Relaxed surfaces of NiSnGa (Pnma)

Miller indices refer to the conventional cell with roughly a = 8.3 Å, b = 4.2 Å, c = 6.0 Å. A slab's termination, or an adsorbate's site, needn't be the most stable one. Unless it was free, the lattice is the bulk crystal's, which may come from another functional.

A (101) slab (12 Ga, 12 Ni and 12 Sn atoms), relaxed in r2SCAN:
36
Lattice="4.1605 0 0 0 10.0826 0 0 0 27.8694" pbc="T T F"
Sn 1.04 6.904 7.104
Ga 1.04 3.081 7.436
Sn 3.12 0.369 8.05
Ni 3.12 7.768 8.565
Ni 3.12 2.895 8.685
Ga 3.12 5.334 8.672
Ga 1.04 8.924 9.264
Ni 1.04 1.304 9.599
Ni 1.04 6.445 9.76
Sn 1.04 3.844 10.212
Ga 3.12 1.78 10.875
Sn 3.12 7.498 11.102
Sn 1.04 0.097 11.938
Ga 1.04 5.833 12.159
Sn 3.12 3.789 12.933
Ni 3.12 1.18 13.32
Ni 3.12 6.343 13.511
Ga 3.12 8.836 13.595
Ga 1.04 2.284 14.274
Ni 1.04 4.777 14.358
Ni 1.04 9.94 14.549
Sn 1.04 7.331 14.936
Ga 3.12 5.287 15.71
Sn 3.12 0.94 15.932
Sn 1.04 3.622 16.767
Ga 1.04 9.339 16.994
Sn 3.12 7.276 17.658
Ni 3.12 4.675 18.109
Ni 3.12 9.816 18.27
Ga 3.12 2.196 18.605
Ga 1.04 5.786 19.197
Ni 1.04 8.225 19.184
Ni 1.04 3.352 19.304
Sn 1.04 0.668 19.819
Ga 3.12 8.039 20.434
Sn 3.12 4.216 20.766

A (212) slab (20 Ga, 20 Ni and 20 Sn atoms), relaxed in r2SCAN:
60
Lattice="10.0826 0 0 3.5337 9.6115 0 0 0 23.2894" pbc="T T F"
Sn 3.196 0.737 7.06
Sn 6.784 3.146 7.22
Ga 8.323 8.013 7.211
Sn 3.22 7.727 7.333
Sn 9.772 5.318 7.432
Ga 11.046 2.869 7.496
Ga 5.214 5.526 7.482
Ni 5.802 7.899 7.539
Ga 8.266 0.499 7.624
Ni 5.874 0.599 7.623
Ni 0.68 0.511 7.726
Ni 10.705 7.834 7.666
Sn 3.221 4.4 9.038
Ga 4.725 1.981 9.226
Sn 6.949 6.666 9.437
Ni 2.269 1.924 9.46
Ni 7.178 1.84 9.617
Ga 8.327 4.123 9.565
Ni 5.893 4.155 9.615
Ga 11.352 6.593 9.563
Ga 5.202 9.025 9.576
Ni 10.791 4.137 9.763
Sn 9.643 8.949 9.805
Sn 9.77 1.633 9.88
Ga 4.767 5.532 11.294
Sn 3.411 0.647 11.444
Ni 2.323 5.489 11.437
Sn 3.276 7.992 11.354
Ga 1.75 3.001 11.625
Ni 5.887 7.802 11.623
Ga 7.814 0.582 11.664
Ni 7.211 5.392 11.666
Sn 6.153 2.935 11.846
Sn 9.822 5.202 11.935
Ni 10.775 7.705 11.853
Ga 8.331 7.662 11.995
Sn 9.877 1.949 13.41
Sn 3.454 4.245 13.484
Ni 12.39 9.057 13.527
Ni 2.386 1.742 13.672
Ga 7.896 4.169 13.713
Ga 11.828 6.601 13.726
Ni 7.205 9.039 13.674
Ga 4.77 9.071 13.725
Ni 7.295 1.658 13.829
Sn 6.148 6.528 13.853
Ga 4.839 1.601 14.063
Sn 9.876 8.794 14.251
Ni 8.884 3.071 15.564
Ni 2.393 5.36 15.624
Ni 3.69 2.984 15.666
Ga 1.298 3.084 15.665
Ga 8.601 0.713 15.794
Ni 7.296 5.295 15.75
Ga 7.884 7.668 15.807
Sn 3.326 7.875 15.857
Sn 9.878 5.467 15.957
Sn 2.78 0.436 16.069
Ga 4.775 5.18 16.078
Sn 6.368 2.846 16.229

A (100) slab (8 Ga, 8 Ni and 8 Sn atoms), relaxed in r2SCAN:
24
Lattice="4.1605 0 0 0 5.969 0 0 0 28.8594" pbc="T T F"
Sn 3.12 1.149 6.984
Ni 1.04 2.81 7.348
Ga 3.12 4.288 7.339
Ga 1.04 1.177 9.036
Sn 1.04 4.191 9.425
Ni 3.12 5.883 9.512
Sn 3.12 1.831 11.202
Ni 1.04 0.102 11.289
Ga 3.12 4.617 11.568
Ga 1.04 1.668 13.198
Ni 3.12 3.083 13.538
Sn 1.04 4.818 13.581
Sn 3.12 1.151 15.278
Ni 1.04 2.886 15.322
Ga 3.12 4.301 15.662
Ga 1.04 1.352 17.291
Ni 3.12 5.867 17.57
Sn 1.04 4.139 17.657
Ni 1.04 0.086 19.347
Sn 3.12 1.778 19.435
Ga 3.12 4.792 19.823
Ga 1.04 1.681 21.521
Ni 3.12 3.159 21.511
Sn 1.04 4.82 21.876

A (010) slab (12 Ga, 12 Ni and 12 Sn atoms), relaxed in r2SCAN:
36
Lattice="5.969 0 0 0 8.1259 0 0 0 24.6813" pbc="T T F"
Sn 1.629 0.952 6.985
Sn 1.356 5.014 6.985
Ga 4.599 1.188 7.063
Ga 4.355 5.251 7.063
Ni 3.085 3.125 7.286
Ni 5.868 7.188 7.286
Ga 1.648 2.84 9.198
Sn 4.836 3.217 9.167
Ga 1.337 6.902 9.198
Sn 4.117 7.28 9.167
Ni 0.122 0.898 9.326
Ni 2.863 4.961 9.326
Sn 1.838 0.858 11.325
Ga 4.633 1.225 11.287
Ni 3.09 3.17 11.307
Sn 1.147 4.921 11.325
Ga 4.321 5.288 11.287
Ni 5.864 7.233 11.307
Ni 0.105 0.893 13.374
Ga 1.648 2.838 13.395
Sn 4.822 3.205 13.356
Ni 2.879 4.956 13.374
Ga 1.336 6.901 13.395
Sn 4.131 7.268 13.356
Ni 3.106 3.165 15.355
Ni 5.847 7.228 15.355
Sn 1.852 0.846 15.514
Ga 4.632 1.223 15.483
Sn 1.133 4.909 15.514
Ga 4.321 5.286 15.483
Ni 0.101 0.938 17.396
Ni 2.884 5 17.396
Ga 1.614 2.875 17.618
Ga 1.37 6.938 17.618
Sn 4.613 3.111 17.696
Sn 4.34 7.174 17.696
